Relaxed surfaces of Co3Ga4 (R-3m)

Miller indices refer to the conventional cell with roughly a = 4.1 Å, c = 19.5 Å. A slab's termination, or an adsorbate's site, needn't be the most stable one. Unless it was free, the lattice is the bulk crystal's, which may come from another functional.

A (0001) slab (12 Co and 16 Ga atoms), relaxed in r2SCAN:
28
Lattice="4.0157 0 0 0 6.9578 0 0 0 25.4535" pbc="T T F"
Ga 2.008 3.435 7.048
Ga 0 6.914 7.048
Co 2.008 1.119 7.954
Co 0 4.598 7.954
Ga 0 2.284 8.516
Ga 2.008 5.763 8.516
Co 2.008 3.46 9.561
Co 0 6.939 9.561
Ga 2.008 1.142 10.405
Ga 0 4.621 10.405
Co 0 2.306 11.01
Co 2.008 5.785 11.01
Ga 2.008 3.453 12.024
Ga 0 6.932 12.024
Ga 0 2.282 13.429
Ga 2.008 5.761 13.429
Co 2.008 3.429 14.444
Co 0 6.908 14.444
Ga 2.008 1.114 15.049
Ga 0 4.593 15.049
Co 0 2.276 15.892
Co 2.008 5.754 15.892
Ga 2.008 3.451 16.937
Ga 0 6.93 16.937
Co 2.008 1.138 17.5
Co 0 4.617 17.5
Ga 0 2.3 18.405
Ga 2.008 5.779 18.405

A (0001) slab with Cl added as an adsorbate (1 Cl, 24 Co and 32 Ga atoms, net moment 0.7 μB), relaxed in r2SCAN with the first 28 atoms held:
57
Lattice="-8.0314 0 0 -4.0157 -6.9578 0 0 0 25.4535" pbc="T T F"
Ga -10.039 -3.523 5.798
Ga -6.024 -3.523 5.798
Ga -8.031 -0.044 5.798
Ga -4.016 -0.044 5.798
Co -10.039 -5.839 6.704
Co -6.024 -5.839 6.704
Co -8.031 -2.36 6.704
Co -4.016 -2.36 6.704
Ga -8.031 -4.674 7.266
Ga -4.016 -4.674 7.266
Ga -6.024 -1.195 7.266
Ga -2.008 -1.195 7.266
Co -10.039 -3.498 8.311
Co -6.024 -3.498 8.311
Co -8.031 -0.019 8.311
Co -4.016 -0.019 8.311
Ga -10.039 -5.815 9.155
Ga -6.024 -5.815 9.155
Ga -8.031 -2.336 9.155
Ga -4.016 -2.336 9.155
Co -8.031 -4.652 9.76
Co -4.016 -4.652 9.76
Co -6.024 -1.173 9.76
Co -2.008 -1.173 9.76
Ga -10.039 -3.504 10.774
Ga -6.024 -3.504 10.774
Ga -8.031 -0.025 10.774
Ga -4.016 -0.025 10.774
Ga -8.031 -4.664 12.204
Ga -4.016 -4.677 12.176
Ga -6.034 -1.204 12.184
Ga -1.998 -1.204 12.184
Co -4.016 -0.051 13.149
Co -10.033 -3.526 13.202
Co -6.03 -3.526 13.202
Co -8.032 -0.054 13.184
Ga -10.036 -5.839 13.782
Ga -6.027 -5.839 13.782
Ga -4.016 -2.364 13.779
Ga -8.032 -2.368 13.861
Co -4.016 -4.669 14.631
Co -8.032 -4.66 14.732
Co -6.042 -1.206 14.655
Co -1.989 -1.206 14.655
Ga -4.016 -0.053 15.529
Ga -4.016 -6.948 15.653
Ga -10.01 -3.499 15.701
Ga -6.053 -3.499 15.701
Co -10.036 -5.819 16.237
Co -6.027 -5.819 16.237
Co -4.016 -2.361 16.225
Co -8.031 -2.217 16.439
Ga -4.016 -4.653 17.113
Ga -5.83 -1.081 17.147
Ga -2.202 -1.082 17.147
Ga -8.032 -4.988 17.255
Cl -8.032 -3.072 18.606

A (0001) slab with Cl added as an adsorbate (1 Cl, 24 Co and 32 Ga atoms, net moment 0.6 μB), relaxed in r2SCAN with the first 28 atoms held:
57
Lattice="-8.0314 0 0 -4.0157 -6.9578 0 0 0 25.4535" pbc="T T F"
Ga -10.039 -3.523 5.798
Ga -6.024 -3.523 5.798
Ga -8.031 -0.044 5.798
Ga -4.016 -0.044 5.798
Co -10.039 -5.839 6.704
Co -6.024 -5.839 6.704
Co -8.031 -2.36 6.704
Co -4.016 -2.36 6.704
Ga -8.031 -4.674 7.266
Ga -4.016 -4.674 7.266
Ga -6.024 -1.195 7.266
Ga -2.008 -1.195 7.266
Co -10.039 -3.498 8.311
Co -6.024 -3.498 8.311
Co -8.031 -0.019 8.311
Co -4.016 -0.019 8.311
Ga -10.039 -5.815 9.155
Ga -6.024 -5.815 9.155
Ga -8.031 -2.336 9.155
Ga -4.016 -2.336 9.155
Co -8.031 -4.652 9.76
Co -4.016 -4.652 9.76
Co -6.024 -1.173 9.76
Co -2.008 -1.173 9.76
Ga -10.039 -3.504 10.774
Ga -6.024 -3.504 10.774
Ga -8.031 -0.025 10.774
Ga -4.016 -0.025 10.774
Ga -8.031 -4.656 12.187
Ga -4.016 -4.671 12.18
Ga -6.034 -1.191 12.202
Ga -1.997 -1.191 12.202
Co -4.016 -0.032 13.143
Co -10.046 -3.504 13.188
Co -6.017 -3.504 13.188
Co -8.031 -0.034 13.201
Ga -10.037 -5.831 13.792
Ga -6.026 -5.831 13.792
Ga -4.016 -2.338 13.835
Ga -8.031 -2.345 13.852
Co -4.016 -4.668 14.636
Co -8.031 -4.645 14.646
Co -6.035 -1.198 14.704
Co -1.997 -1.198 14.704
Ga -4.016 -0.011 15.519
Ga -6.001 -3.506 15.668
Ga -2.03 -3.506 15.668
Ga -8.031 -0.058 15.681
Co -10.051 -5.821 16.238
Co -6.012 -5.821 16.238
Co -4.016 -2.33 16.31
Co -8.031 -2.456 16.385
Ga -8.031 -4.892 17.146
Ga -4.016 -4.685 17.132
Ga -5.813 -1.029 17.233
Ga -2.218 -1.029 17.233
Cl -8.031 -1.811 18.582
